Relaxed structures: Sr2AlTaO6

The amount of S in Sr2AlTaO6 was varied, by putting it in place of one O atom in cells of 20 and 10 atoms. In each cell the atoms and the lattice relaxed.

Sr2AlTaO6 (Fm-3m), relaxed in r2SCAN+D3(BJ)-ATM (our DFT code):
{"group": "Fm-3m", "cell": {"a": 7.771}, "sites": [["Al", "4a", 0, 0, 0], ["O", "24e", 0, 0, 0.2455], ["Sr", "8c", 0.25, 0.25, 0.25], ["Ta", "4b", 0, 0, 0.5]]}

Sr2AlTaO6 (Fm-3m), relaxed in mBEEF (VASP):
{"group": "Fm-3m", "cell": {"a": 7.8}, "sites": [["Al", "4a", 0, 0, 0], ["O", "24e", 0, 0, 0.2462], ["Sr", "8c", 0.25, 0.25, 0.25], ["Ta", "4b", 0, 0, 0.5]]}

Sr2AlTaO6 (Fm-3m), relaxed in r2SCAN0 (VASP):
{"group": "Fm-3m", "cell": {"a": 7.749}, "sites": [["Al", "4a", 0, 0, 0], ["O", "24e", 0, 0, 0.2457], ["Sr", "8c", 0.25, 0.25, 0.25], ["Ta", "4b", 0, 0, 0.5]]}

S substituting for O in Sr2AlTaO6 (Fm-3m), 8.33% S, relaxed in HSE06 (our DFT code):
20
Lattice="4.3464 0 3.8294 4.3464 0 -3.8294 0 7.7285 0" pbc="T T T"
O 4.285 0 -1.989
Sr 2.353 1.835 -1.888
O 4.193 3.864 -1.906
Sr 2.353 5.893 -1.888
Al 0.345 0 0
O 2.182 0 0
Ta 4.366 0 0
O 6.262 0 0
O 0.186 1.881 0
O 4.079 1.942 0
Ta 0.191 3.864 0
O 2.144 3.864 0
Al 4.072 3.864 0
S 6.39 3.864 0
O 0.186 5.848 0
O 4.079 5.787 0
Sr 2.353 1.835 1.888
O 4.193 3.864 1.906
Sr 2.353 5.893 1.888
O 4.285 0 1.989

S substituting for O in Sr2AlTaO6 (Fm-3m), 8.33% S, relaxed in PBEsol (Quantum ESPRESSO):
20
Lattice="4.2916 0 3.8395 4.2916 0 -3.8395 0 7.7287 0" pbc="T T T"
O 4.248 0 -1.988
Sr 2.311 1.835 -1.892
O 4.141 3.864 -1.906
Sr 2.311 5.894 -1.892
Al 0.301 0 0
O 2.161 0 0
Ta 4.318 0 0
O 6.245 0 0
O 0.164 1.876 0
O 4.042 1.945 0
Ta 0.173 3.864 0
O 2.126 3.864 0
Al 4.021 3.864 0
S 6.306 3.864 0
O 4.042 5.783 0
O 0.164 5.853 0
Sr 2.311 1.835 1.892
O 4.141 3.864 1.906
Sr 2.311 5.894 1.892
O 4.248 0 1.988

S substituting for O in Sr2AlTaO6 (Fm-3m), 8.33% S, relaxed in r2SCAN (our DFT code):
20
Lattice="4.3238 0 3.8428 4.3238 0 -3.8428 0 7.7417 0" pbc="T T T"
O 4.277 0 -1.995
Sr 2.317 1.837 -1.893
O 4.185 3.871 -1.909
Sr 2.317 5.905 -1.893
Al 0.326 0 0
O 2.17 0 0
Ta 4.346 0 0
O 6.256 0 0
O 0.179 1.88 0
O 4.069 1.947 0
Ta 0.185 3.871 0
O 2.143 3.871 0
Al 4.054 3.871 0
S 6.361 3.871 0
O 4.069 5.795 0
O 0.179 5.862 0
Sr 2.317 1.837 1.893
O 4.185 3.871 1.909
Sr 2.317 5.905 1.893
O 4.277 0 1.995

S substituting for O in Sr2AlTaO6 (Fm-3m), 8.33% S, relaxed in LDA (our DFT code):
20
Lattice="4.2361 0 3.8059 4.2361 0 -3.8059 0 7.6553 0" pbc="T T T"
O 4.207 0 -1.971
Sr 2.274 1.815 -1.872
O 4.079 3.828 -1.886
Sr 2.274 5.841 -1.872
Al 0.285 0 0
O 2.136 0 0
Ta 4.271 0 0
O 6.191 0 0
O 0.162 1.854 0
O 3.993 1.929 0
Ta 0.164 3.828 0
O 2.1 3.828 0
Al 3.962 3.828 0
S 6.217 3.828 0
O 3.993 5.726 0
O 0.162 5.801 0
Sr 2.274 1.815 1.872
O 4.079 3.828 1.886
Sr 2.274 5.841 1.872
O 4.207 0 1.971

S substituting for O in Sr2AlTaO6 (Fm-3m), 8.33% S, relaxed in r2SCAN+D3(BJ)-ATM (our DFT code):
20
Lattice="4.2997 0 3.8381 4.2997 0 -3.8381 0 7.7278 0" pbc="T T T"
O 4.259 0 -1.991
Sr 2.294 1.833 -1.889
O 4.167 3.864 -1.905
Sr 2.294 5.894 -1.889
Al 0.312 0 0
O 2.16 0 0
Ta 4.324 0 0
O 6.238 0 0
O 0.176 1.875 0
O 4.053 1.945 0
Ta 0.18 3.864 0
O 2.136 3.864 0
Al 4.033 3.864 0
S 6.326 3.864 0
O 4.053 5.783 0
O 0.176 5.853 0
Sr 2.294 1.833 1.889
O 4.167 3.864 1.905
Sr 2.294 5.894 1.889
O 4.259 0 1.991

S substituting for O in Sr2AlTaO6 (Fm-3m), 8.33% S, relaxed in mBEEF (VASP):
20
Lattice="4.3808 0 3.834 4.3808 0 -3.834 0 7.7437 0" pbc="T T T"
O 4.31 0 -1.994
Sr 2.374 1.84 -1.891
O 4.233 3.872 -1.909
Sr 2.374 5.903 -1.891
Al 0.362 0 0
O 2.181 0 0
Ta 4.402 0 0
O 6.284 0 0
O 0.186 1.887 0
O 4.111 1.944 0
Ta 0.204 3.872 0
O 2.158 3.872 0
Al 4.121 3.872 0
S 6.443 3.872 0
O 4.111 5.8 0
O 0.186 5.857 0
Sr 2.374 1.84 1.891
O 4.233 3.872 1.909
Sr 2.374 5.903 1.891
O 4.31 0 1.994

S substituting for O in Sr2AlTaO6 (Fm-3m), 8.33% S, relaxed in r2SCAN0 (VASP):
20
Lattice="4.292 0 3.8244 4.292 0 -3.8244 0 7.7116 0" pbc="T T T"
O 4.253 0 -1.985
Sr 2.284 1.829 -1.882
O 4.166 3.856 -1.897
Sr 2.284 5.882 -1.882
Al 0.317 0 0
O 2.157 0 0
Ta 4.311 0 0
O 6.216 0 0
O 0.184 1.873 0
O 4.046 1.94 0
Ta 0.18 3.856 0
O 2.132 3.856 0
Al 4.022 3.856 0
S 6.32 3.856 0
O 0.184 5.839 0
O 4.046 5.772 0
Sr 2.284 1.829 1.882
O 4.166 3.856 1.897
Sr 2.284 5.882 1.882
O 4.253 0 1.985

S substituting for O in Sr2AlTaO6 (Fm-3m), 8.33% S, relaxed in AM05 (SIESTA):
20
Lattice="4.2588 0 3.858 4.2588 0 -3.858 0 7.752 0" pbc="T T T"
O 4.235 0 -1.985
Sr 2.257 1.841 -1.888
O 4.131 3.876 -1.922
Sr 2.257 5.911 -1.888
Al 0.254 0 0
O 2.148 0 0
Ta 4.295 0 0
O 6.233 0 0
O 0.159 1.888 0
O 4.034 1.944 0
Ta 0.164 3.876 0
O 2.116 3.876 0
Al 4.002 3.876 0
S 6.267 3.876 0
O 4.034 5.808 0
O 0.159 5.864 0
Sr 2.257 1.841 1.888
O 4.131 3.876 1.922
Sr 2.257 5.911 1.888
O 4.235 0 1.985

S substituting for O in Sr2AlTaO6 (Fm-3m), 16.7% S, relaxed in HSE06 (our DFT code):
10
Lattice="0 3.7493 3.7493 5.4272 0 3.7493 5.4272 3.7493 0" pbc="T T T"
O 5.151 3.749 1.848
Sr 3.489 1.875 1.875
O 5.151 1.848 3.749
Al 0.175 3.749 3.749
S 2.401 3.749 3.749
Ta 5.716 3.749 3.749
O 7.544 3.749 3.749
O 5.151 5.651 3.749
Sr 8.916 5.624 5.624
O 5.151 3.749 5.651

S substituting for O in Sr2AlTaO6 (Fm-3m), 16.7% S, relaxed in PBEsol (Quantum ESPRESSO):
10
Lattice="0 3.7619 3.7619 5.2842 0 3.7619 5.2842 3.7619 0" pbc="T T T"
Sr 3.367 1.881 1.881
O 5.013 3.762 1.85
O 5.013 1.85 3.762
Al 0.159 3.762 3.762
S 2.384 3.762 3.762
Ta 5.549 3.762 3.762
O 7.397 3.762 3.762
O 5.013 5.673 3.762
Sr 8.651 5.643 5.643
O 5.013 3.762 5.673

S substituting for O in Sr2AlTaO6 (Fm-3m), 16.7% S, relaxed in r2SCAN (our DFT code):
10
Lattice="0 3.7555 3.7555 5.3965 0 3.7555 5.3965 3.7555 0" pbc="T T T"
O 5.124 3.756 1.849
Sr 3.453 1.878 1.878
O 5.124 1.849 3.756
Al 0.169 3.756 3.756
S 2.39 3.756 3.756
Ta 5.686 3.756 3.756
O 7.525 3.756 3.756
O 5.124 5.662 3.756
Sr 8.849 5.633 5.633
O 5.124 3.756 5.662

S substituting for O in Sr2AlTaO6 (Fm-3m), 16.7% S, relaxed in LDA (our DFT code):
10
Lattice="0 3.7272 3.7272 5.2047 0 3.7272 5.2047 3.7272 0" pbc="T T T"
O 4.937 3.727 1.831
Sr 3.308 1.864 1.864
O 4.937 1.831 3.727
Al 0.144 3.727 3.727
S 2.352 3.727 3.727
Ta 5.47 3.727 3.727
O 7.308 3.727 3.727
O 4.937 5.623 3.727
O 4.937 3.727 5.623
Sr 8.513 5.591 5.591

S substituting for O in Sr2AlTaO6 (Fm-3m), 16.7% S, relaxed in r2SCAN+D3(BJ)-ATM (our DFT code):
10
Lattice="0 3.7507 3.7507 5.3516 0 3.7507 5.3516 3.7507 0" pbc="T T T"
O 5.083 3.751 1.846
Sr 3.411 1.875 1.875
O 5.083 1.846 3.751
Al 0.163 3.751 3.751
S 2.378 3.751 3.751
Ta 5.638 3.751 3.751
O 7.479 3.751 3.751
O 5.083 5.655 3.751
Sr 8.763 5.626 5.626
O 5.083 3.751 5.655

S substituting for O in Sr2AlTaO6 (Fm-3m), 16.7% S, relaxed in mBEEF (VASP):
10
Lattice="0 3.7472 3.7472 5.5075 0 3.7472 5.5075 3.7472 0" pbc="T T T"
O 5.232 3.747 1.848
Sr 3.546 1.874 1.874
O 5.232 1.848 3.747
Al 0.191 3.747 3.747
S 2.403 3.747 3.747
Ta 5.811 3.747 3.747
O 7.635 3.747 3.747
O 5.232 5.646 3.747
O 5.232 3.747 5.646
Sr 9.053 5.621 5.621

S substituting for O in Sr2AlTaO6 (Fm-3m), 16.7% S, relaxed in r2SCAN0 (VASP):
10
Lattice="0 3.7358 3.7358 5.3908 0 3.7358 5.3908 3.7358 0" pbc="T T T"
O 5.122 3.736 1.84
Sr 3.446 1.868 1.868
O 5.122 1.84 3.736
Al 0.165 3.736 3.736
S 2.379 3.736 3.736
Ta 5.684 3.736 3.736
O 7.517 3.736 3.736
O 5.122 5.632 3.736
O 5.122 3.736 5.632
Sr 8.837 5.604 5.604

S substituting for O in Sr2AlTaO6 (Fm-3m), 16.7% S, relaxed in AM05 (SIESTA):
10
Lattice="0 3.7756 3.7756 5.3231 0 3.7756 5.3231 3.7756 0" pbc="T T T"
Sr 3.4 1.888 1.888
O 5.049 3.776 1.865
O 5.049 1.865 3.776
Al 0.166 3.776 3.776
S 2.397 3.776 3.776
Ta 5.593 3.776 3.776
O 7.432 3.776 3.776
O 5.049 5.686 3.776
O 5.049 3.776 5.686
Sr 8.723 5.663 5.663
